Relaxed structures: Fm-3m Al(111) on R-3m BaTiF6(11-20)

9 cells of Al(111) on 2 of BaTiF6(11-20), with [1-21] along [1-10-1]; the film is strained by +0.5% and −1.8% in the plane and +0.7% along its normal. The learned potential PET-MAD placed the film on the substrate, for up to three pairs of terminations. DFT then relaxed up to 6 Å on each side of the interface, with the rest of the substrate held and the rest of the film rigid, and the same atoms of each slab alone.

The interface (Al54Ba10F60Ti10), relaxed in r2SCAN+rVV10:
134
Lattice="4.8692 0 0 2.1822 12.5015 0 0 0 44.8" pbc="T T F"
F 0.609 2.34 6.798
F 2.914 3.907 6.79
F 4.134 8.591 6.798
F 6.44 10.158 6.79
F 2.629 1.442 7.997
Ti 1.765 3.125 7.985
F 0.899 4.808 8.003
F 6.155 7.693 7.997
Ti 5.291 9.376 7.985
F 4.425 11.058 8.003
Ba 0.002 0.001 8.201
Ba 3.528 6.252 8.201
F 0.617 2.492 9.366
F 2.919 3.761 9.359
F 4.143 8.743 9.366
F 6.445 10.012 9.359
F 3.629 0.617 10.503
F 4.763 5.633 10.506
F 2.286 6.868 10.503
F 3.419 11.883 10.506
Ti 2.435 0 11.793
F 1.689 1.719 11.793
Ba 4.197 3.125 11.793
F 1.836 4.532 11.793
Ti 1.091 6.251 11.793
F 5.215 7.97 11.793
Ba 2.854 9.376 11.793
F 5.362 10.783 11.793
F 3.641 0.618 13.087
F 4.754 5.633 13.087
F 2.297 6.869 13.087
F 3.411 11.883 13.087
F 0.557 2.507 14.173
F 2.969 3.744 14.173
F 4.082 8.758 14.173
F 6.495 9.994 14.173
Ba 0 0 15.466
F 2.508 1.406 15.466
Ti 1.763 3.125 15.466
F 1.017 4.844 15.466
Ba 3.526 6.251 15.466
F 6.034 7.657 15.466
Ti 5.289 9.376 15.466
F 4.543 11.095 15.466
F 0.557 2.507 16.76
F 2.969 3.744 16.76
F 4.082 8.758 16.76
F 6.495 9.994 16.76
F 3.641 0.618 17.846
F 4.754 5.633 17.846
F 2.297 6.869 17.846
F 3.411 11.883 17.846
Ti 2.434 0.001 19.126
Ba 4.191 3.124 19.116
Ti 5.96 6.252 19.12
Ba 2.86 9.381 19.117
F 1.675 1.717 19.159
F 1.853 4.537 19.197
F 5.197 7.969 19.193
F 5.376 10.787 19.162
F 4.741 5.603 20.419
F 2.305 6.906 20.423
F 3.607 0.645 20.48
F 3.442 11.861 20.479
F 0.538 2.423 21.569
F 6.525 10.086 21.573
F 2.998 3.732 21.688
F 4.067 8.781 21.695
Ba 3.53 6.258 22.649
Ba 0.005 0.006 22.707
F 0.886 4.874 22.813
F 6.177 7.645 22.83
Ti 1.661 3.166 22.864
Ti 5.401 9.352 22.872
F 2.438 1.467 23.162
F 4.623 11.055 23.156
F 5.147 2.635 24.228
F 1.912 9.898 24.234
F 2.664 4.034 24.349
F 4.398 8.499 24.361
Al 4.914 2.746 26.143
Al 2.437 4.18 26.244
Al 2.131 9.79 26.157
Al 4.603 8.362 26.258
Al 0.014 0.02 26.538
Al 2.478 1.398 26.513
Al 4.807 5.551 26.476
Al 2.248 6.991 26.485
Al 4.587 11.135 26.514
Al 1.518 2.782 28.706
Al 3.932 4.128 28.694
Al 3.874 6.933 28.746
Al 6.247 8.333 28.723
Al 3.783 9.68 28.717
Al 4.011 1.391 28.782
Al 1.484 5.528 28.752
Al 6.233 11.066 28.761
Al 3.781 12.481 28.799
Al 0.716 1.343 31.074
Al 3.123 2.732 31.074
Al 5.529 4.121 31.074
Al 3.067 5.51 31.074
Al 5.473 6.899 31.074
Al 3.011 8.288 31.074
Al 5.417 9.677 31.074
Al 2.955 11.066 31.074
Al 5.361 12.455 31.074
Al 2.339 1.343 33.387
Al 4.746 2.732 33.387
Al 2.283 4.121 33.387
Al 4.69 5.51 33.387
Al 2.227 6.899 33.387
Al 4.634 8.288 33.387
Al 2.171 9.677 33.387
Al 4.578 11.066 33.387
Al 6.984 12.455 33.387
Al 3.961 1.325 35.694
Al 1.498 2.714 35.694
Al 3.904 4.103 35.694
Al 1.442 5.492 35.694
Al 3.848 6.881 35.694
Al 6.255 8.27 35.694
Al 3.792 9.659 35.694
Al 6.199 11.048 35.694
Al 3.736 12.437 35.694
Al 0.71 1.31 38.021
Al 3.117 2.699 38.021
Al 5.523 4.088 38.021
Al 3.061 5.477 38.021
Al 5.467 6.866 38.021
Al 3.005 8.255 38.021
Al 5.411 9.644 38.021
Al 2.948 11.033 38.021
Al 5.355 12.422 38.021

The strained slab of Fm-3m Al(111) alone (Al54), relaxed in r2SCAN+rVV10:
54
Lattice="4.8692 0 0 2.1822 12.5015 0 0 0 25.6" pbc="T T F"
Al 4.849 0.017 7.009
Al 2.387 1.406 7.009
Al 4.793 2.795 7.009
Al 2.331 4.184 7.009
Al 4.737 5.574 7.009
Al 2.275 6.963 7.009
Al 4.681 8.352 7.009
Al 2.219 9.741 7.009
Al 4.625 11.13 7.009
Al 1.604 0.006 9.337
Al 4.01 1.395 9.337
Al 1.547 2.784 9.337
Al 3.954 4.173 9.337
Al 1.491 5.562 9.337
Al 3.898 6.951 9.337
Al 6.305 8.34 9.337
Al 3.842 9.729 9.337
Al 6.248 11.118 9.337
Al 0.755 1.383 11.644
Al 3.161 2.772 11.644
Al 5.568 4.161 11.644
Al 3.105 5.55 11.644
Al 5.512 6.939 11.644
Al 3.049 8.328 11.644
Al 5.456 9.717 11.644
Al 2.993 11.106 11.644
Al 5.4 12.495 11.644
Al 2.378 1.383 13.956
Al 4.784 2.772 13.956
Al 2.322 4.161 13.956
Al 4.728 5.55 13.956
Al 2.266 6.939 13.956
Al 4.672 8.328 13.956
Al 2.209 9.717 13.956
Al 4.616 11.106 13.956
Al 7.023 12.495 13.956
Al 3.999 1.365 16.263
Al 1.536 2.754 16.263
Al 3.943 4.143 16.263
Al 1.48 5.532 16.263
Al 3.887 6.921 16.263
Al 6.293 8.31 16.263
Al 3.831 9.699 16.263
Al 6.237 11.088 16.263
Al 3.775 12.477 16.263
Al 0.748 1.35 18.591
Al 3.155 2.739 18.591
Al 5.562 4.128 18.591
Al 3.099 5.517 18.591
Al 5.506 6.906 18.591
Al 3.043 8.295 18.591
Al 5.449 9.684 18.591
Al 2.987 11.073 18.591
Al 5.393 12.462 18.591
